Relaxed structures: C2/c CaGa4O7(100) on Pbca PdSe2(001)

2 cells of CaGa4O7(100) on 3 of PdSe2(001), with [001] along [100]; the film is strained by +2.8% and −2.9% in the plane and +0.5% along its normal. The learned potential PET-MAD placed the film on the substrate, for up to three pairs of terminations. DFT then relaxed up to 6 Å on each side of the interface, with the rest of the substrate held and the rest of the film rigid, and the same atoms of each slab alone.

The interface (12 Ca, 48 Ga, 84 O, 36 Pd and 72 Se atoms), relaxed in r2SCAN+rVV10:
252
Lattice="5.7768 0 0 0 17.7028 0 0 0 53.76" pbc="T T F"
Se 3.528 2.279 6.63
Se 5.144 5.23 6.631
Se 3.528 8.18 6.63
Se 5.144 11.131 6.631
Se 3.528 14.081 6.63
Se 5.144 17.032 6.631
Pd 2.916 0.036 7.416
Pd 5.754 2.988 7.42
Pd 2.916 5.936 7.416
Pd 5.754 8.889 7.42
Pd 2.916 11.837 7.416
Pd 5.754 14.79 7.42
Se 0.643 0.716 8.074
Se 2.252 3.667 8.075
Se 0.643 6.617 8.074
Se 2.252 9.568 8.075
Se 0.643 12.518 8.074
Se 2.252 15.469 8.075
Se 3.531 0.692 10.441
Se 5.135 3.641 10.442
Se 3.531 6.592 10.441
Se 5.135 9.542 10.442
Se 3.531 12.493 10.441
Se 5.135 15.443 10.442
Pd 0 0 11.146
Pd 2.888 2.951 11.146
Pd 0 5.901 11.146
Pd 2.888 8.851 11.146
Pd 0 11.802 11.146
Pd 2.888 14.752 11.146
Se 0.646 2.25 11.868
Se 2.242 5.2 11.868
Se 0.646 8.151 11.868
Se 2.242 11.101 11.868
Se 0.646 14.052 11.868
Se 2.242 17.002 11.868
Se 3.534 2.25 14.297
Se 5.131 5.2 14.297
Se 3.534 8.151 14.297
Se 5.131 11.101 14.297
Se 3.534 14.052 14.297
Se 5.131 17.002 14.297
Pd 2.888 0 15.019
Pd 0 2.951 15.019
Pd 2.888 5.901 15.019
Pd 0 8.851 15.019
Pd 2.888 11.802 15.019
Pd 0 14.752 15.019
Se 0.646 0.701 15.74
Se 2.242 3.651 15.74
Se 0.646 6.602 15.74
Se 2.242 9.552 15.74
Se 0.646 12.502 15.74
Se 2.242 15.453 15.74
Se 3.534 0.701 18.169
Se 5.131 3.651 18.169
Se 3.534 6.602 18.169
Se 5.131 9.552 18.169
Se 3.534 12.502 18.169
Se 5.131 15.453 18.169
Pd 0 0 18.891
Pd 2.888 2.951 18.891
Pd 0 5.901 18.891
Pd 2.888 8.851 18.891
Pd 0 11.802 18.891
Pd 2.888 14.752 18.891
Se 0.646 2.25 19.613
Se 2.242 5.2 19.613
Se 0.646 8.151 19.613
Se 2.242 11.101 19.613
Se 0.646 14.052 19.613
Se 2.242 17.002 19.613
Se 3.534 2.25 22.042
Se 5.131 5.2 22.042
Se 3.534 8.151 22.042
Se 5.131 11.101 22.042
Se 3.534 14.052 22.042
Se 5.131 17.002 22.042
Pd 2.888 0 22.764
Pd 0 2.951 22.764
Pd 2.888 5.901 22.764
Pd 0 8.851 22.764
Pd 2.888 11.802 22.764
Pd 0 14.752 22.764
Se 0.648 0.699 23.477
Se 2.242 3.652 23.477
Se 0.647 6.603 23.478
Se 2.241 9.552 23.476
Se 0.645 12.503 23.484
Se 2.243 15.452 23.486
Se 3.567 0.711 25.786
Se 5.115 9.602 25.769
Se 5.141 3.721 25.878
Se 3.541 6.658 25.901
Se 3.535 12.578 25.923
Se 5.143 15.481 25.969
Pd 0.053 0.043 26.546
Pd 2.897 2.984 26.456
Pd 2.87 8.899 26.548
Pd 0.018 11.848 26.529
Pd 5.768 5.956 26.62
Pd 2.874 14.805 26.656
Se 0.698 2.277 27.248
Se 2.224 5.194 27.247
Se 0.625 8.231 27.326
Se 2.233 11.12 27.309
Se 0.645 14.048 27.385
Se 2.289 17.088 27.383
O 4.363 7.185 29.581
O 1.468 7.358 29.564
O 4.33 16.077 29.629
O 1.416 16.177 29.569
Ca 0.315 0.542 29.985
Ca 3.331 13.994 29.972
Ca 3.365 5.115 30.084
Ca 0.42 9.453 30.092
Ga 3.009 7.825 30.633
Ga 0.115 6.747 30.667
Ga 0.09 15.593 30.731
Ga 2.938 16.666 30.673
O 5.078 2.32 30.796
O 2.223 3.386 30.815
O 5.103 11.218 30.78
O 2.214 12.274 30.803
O 2.456 0.677 30.887
O 5.447 5.032 30.933
O 2.546 9.544 30.884
O 5.351 13.9 30.994
Ga 3.385 2.105 31.477
Ga 0.524 3.546 31.471
Ga 3.412 11.014 31.462
Ga 0.523 12.456 31.486
O 2.462 6.452 31.773
O 5.394 8.145 31.795
O 2.366 15.269 31.767
O 5.384 17.018 31.816
O 3.651 2.318 33.3
O 0.77 3.327 33.294
O 3.67 11.199 33.288
O 0.785 12.195 33.298
Ga 2.337 6.539 33.616
Ga 5.229 8.011 33.632
Ga 2.306 15.38 33.619
Ga 5.208 16.868 33.647
Ga 5.31 2.262 34.218
Ga 2.428 3.421 34.211
O 0.588 6.664 34.222
O 3.476 7.879 34.22
Ga 5.325 11.121 34.215
Ga 2.442 12.277 34.217
O 0.558 15.507 34.224
O 3.439 16.736 34.191
O 3.134 5.055 34.337
O 0.215 0.627 34.414
O 0.242 9.487 34.373
O 3.127 13.918 34.352
Ca 2.071 0.228 35.744
O 2.071 2.538 35.745
O 4.96 3.161 35.743
Ca 4.959 5.471 35.742
Ca 2.071 9.08 35.744
O 2.071 11.389 35.745
O 4.96 12.013 35.743
Ca 4.959 14.322 35.742
O 3.877 0.626 37.189
O 0.985 5.075 37.191
O 3.62 6.686 37.191
O 0.731 7.864 37.193
O 3.877 9.477 37.189
O 0.985 13.926 37.191
O 3.62 15.537 37.191
O 0.731 16.715 37.193
Ga 4.521 2.301 37.293
Ga 1.631 3.4 37.293
Ga 4.521 11.152 37.293
Ga 1.631 12.251 37.293
Ga 1.885 6.542 37.786
Ga 4.772 8.009 37.784
Ga 1.885 15.393 37.786
Ga 4.772 16.86 37.784
O 0.4 2.313 38.198
O 3.288 3.386 38.196
O 0.4 11.165 38.198
O 3.288 12.237 38.196
O 4.9 7.809 39.648
O 4.9 16.66 39.648
O 2.01 6.742 39.651
O 2.01 15.593 39.651
Ga 0.526 2.114 40.061
Ga 3.413 3.585 40.06
Ga 0.526 10.965 40.061
Ga 3.413 12.436 40.06
Ga 3.668 6.724 40.553
Ga 0.777 7.826 40.554
Ga 3.668 15.576 40.553
Ga 0.777 16.677 40.554
O 1.424 0.648 40.659
O 4.567 2.263 40.653
O 1.679 3.436 40.656
O 4.313 5.05 40.656
O 1.424 9.5 40.659
O 4.567 11.114 40.653
O 1.679 12.287 40.656
O 4.313 13.901 40.656
Ca 3.229 1.045 42.102
Ca 0.341 4.654 42.103
O 0.341 6.963 42.104
O 3.23 7.587 42.102
Ca 3.229 9.897 42.102
Ca 0.341 13.505 42.103
O 0.341 15.815 42.104
O 3.23 16.438 42.102
O 2.189 5.054 43.444
O 2.189 13.905 43.444
O 5.066 0.575 43.481
O 4.829 3.406 43.525
O 5.066 9.427 43.481
O 4.829 12.258 43.525
Ga 2.872 6.748 43.696
Ga 5.749 7.742 43.732
Ga 2.872 15.6 43.696
Ga 5.749 16.594 43.732
O 1.996 2.137 43.952
O 1.996 10.989 43.952
Ga 0.097 2.018 44.135
Ga 3.115 3.696 44.104
Ga 0.097 10.87 44.135
Ga 3.115 12.547 44.104
O 4.531 6.593 44.521
O 1.647 7.843 44.512
O 4.531 15.444 44.521
O 1.647 16.694 44.512
Ga 2.143 1.91 46.049
O 0.317 2.376 45.98
O 3.3 3.362 45.953
Ga 2.143 10.761 46.049
O 0.317 11.228 45.98
O 3.3 12.213 45.953
Ga 4.997 3.709 46.543
Ga 4.569 6.724 46.537
Ga 1.702 7.808 46.504
Ga 4.997 12.561 46.543
Ga 4.569 15.576 46.537
Ga 1.702 16.66 46.504
O 5.72 8.074 46.695
O 5.72 16.926 46.695
O 2.824 6.449 46.785
O 2.824 15.3 46.785
O 2.662 0.49 46.863
O 2.662 9.341 46.863
O 5.51 5.228 47.126
O 5.51 14.079 47.126

The strained slab of C2/c CaGa4O7(100) alone (12 Ca, 48 Ga and 84 O atoms), relaxed in r2SCAN+rVV10:
144
Lattice="5.7768 0 0 0 17.7028 0 0 0 30.72" pbc="T T F"
O 4.06 6.853 6.53
O 1.171 7.701 6.53
O 4.06 15.706 6.53
O 1.172 16.554 6.53
Ca 0.662 0.924 7.381
Ca 3.551 4.78 7.381
Ca 0.662 9.775 7.38
Ca 3.55 13.633 7.38
Ga 5.622 6.96 7.525
Ga 2.733 7.596 7.524
Ga 5.622 15.811 7.524
Ga 2.734 16.448 7.525
O 4.98 2.629 7.857
O 2.091 3.076 7.857
O 4.981 11.48 7.857
O 2.092 11.928 7.857
O 2.693 0.455 8.112
O 5.582 5.251 8.114
O 2.695 9.307 8.107
O 5.583 14.101 8.109
Ga 3.445 1.967 8.629
Ga 0.557 3.738 8.629
Ga 3.445 10.818 8.628
Ga 0.557 12.59 8.628
O 2.491 6.25 8.786
O 5.38 8.307 8.786
O 2.492 15.101 8.787
O 5.379 17.158 8.786
O 3.687 2.335 10.41
O 0.799 3.366 10.409
O 3.687 11.186 10.409
O 0.799 12.219 10.409
Ga 2.316 6.54 10.609
Ga 5.205 8.015 10.608
Ga 2.317 15.391 10.609
Ga 5.205 16.866 10.608
O 0.564 6.671 11.218
O 3.453 7.883 11.218
O 0.564 15.521 11.217
O 3.453 16.734 11.219
Ga 5.356 2.254 11.309
Ga 2.467 3.447 11.31
Ga 5.356 11.106 11.309
Ga 2.467 12.298 11.31
O 0.251 0.613 11.408
O 3.139 5.089 11.408
O 0.251 9.465 11.408
O 3.139 13.94 11.407
Ca 2.073 0.23 12.812
O 2.073 2.539 12.813
O 4.963 3.163 12.811
Ca 4.962 5.473 12.811
Ca 2.073 9.081 12.812
O 2.073 11.391 12.813
O 4.963 12.015 12.811
Ca 4.962 14.324 12.811
O 3.879 0.627 14.257
O 0.988 5.077 14.26
O 3.623 6.688 14.259
O 0.734 7.866 14.261
O 3.879 9.479 14.257
O 0.988 13.928 14.26
O 3.623 15.539 14.259
O 0.734 16.717 14.261
Ga 4.524 2.303 14.361
Ga 1.634 3.402 14.362
Ga 4.524 11.154 14.361
Ga 1.634 12.253 14.362
Ga 1.887 6.544 14.854
Ga 4.775 8.011 14.852
Ga 1.887 15.395 14.854
Ga 4.775 16.862 14.852
O 0.403 2.315 15.266
O 3.291 3.388 15.264
O 0.403 11.166 15.266
O 3.291 12.239 15.264
O 2.013 6.744 16.719
O 4.903 7.811 16.716
O 2.013 15.595 16.719
O 4.903 16.662 16.716
Ga 0.529 2.116 17.129
Ga 3.416 3.587 17.129
Ga 0.529 10.967 17.129
Ga 3.416 12.438 17.129
Ga 3.67 6.726 17.621
Ga 0.78 7.828 17.622
Ga 3.67 15.578 17.621
Ga 0.78 16.679 17.622
O 1.427 0.65 17.727
O 4.569 2.265 17.721
O 1.682 3.437 17.724
O 4.316 5.052 17.724
O 1.427 9.502 17.727
O 4.569 11.116 17.721
O 1.682 12.289 17.724
O 4.316 13.903 17.724
Ca 3.232 1.047 19.17
Ca 0.343 4.656 19.172
O 0.343 6.965 19.172
O 3.233 7.589 19.17
Ca 3.232 9.898 19.17
Ca 0.343 13.507 19.172
O 0.343 15.816 19.172
O 3.233 16.44 19.17
O 5.069 0.577 20.549
O 2.192 5.056 20.512
O 5.069 9.428 20.549
O 2.192 13.907 20.512
O 4.832 3.408 20.593
O 4.832 12.26 20.593
Ga 2.874 6.75 20.765
Ga 5.752 7.744 20.8
Ga 2.874 15.601 20.765
Ga 5.752 16.596 20.8
O 1.998 2.139 21.021
O 1.998 10.99 21.021
Ga 0.1 2.02 21.203
Ga 3.118 3.698 21.172
Ga 0.1 10.871 21.203
Ga 3.118 12.549 21.172
O 4.534 6.595 21.589
O 1.649 7.845 21.58
O 4.534 15.446 21.589
O 1.649 16.696 21.58
O 0.32 2.378 23.048
O 3.302 3.364 23.022
O 0.32 11.229 23.048
O 3.302 12.215 23.022
Ga 2.146 1.911 23.117
Ga 2.146 10.763 23.117
Ga 5 3.711 23.612
Ga 4.571 6.726 23.605
Ga 1.705 7.81 23.572
Ga 5 12.563 23.612
Ga 4.571 15.577 23.605
Ga 1.705 16.661 23.572
O 5.723 8.076 23.763
O 5.723 16.927 23.763
O 2.665 0.492 23.931
O 2.827 6.45 23.853
O 2.665 9.343 23.931
O 2.827 15.302 23.853
O 5.513 5.23 24.194
O 5.513 14.081 24.194
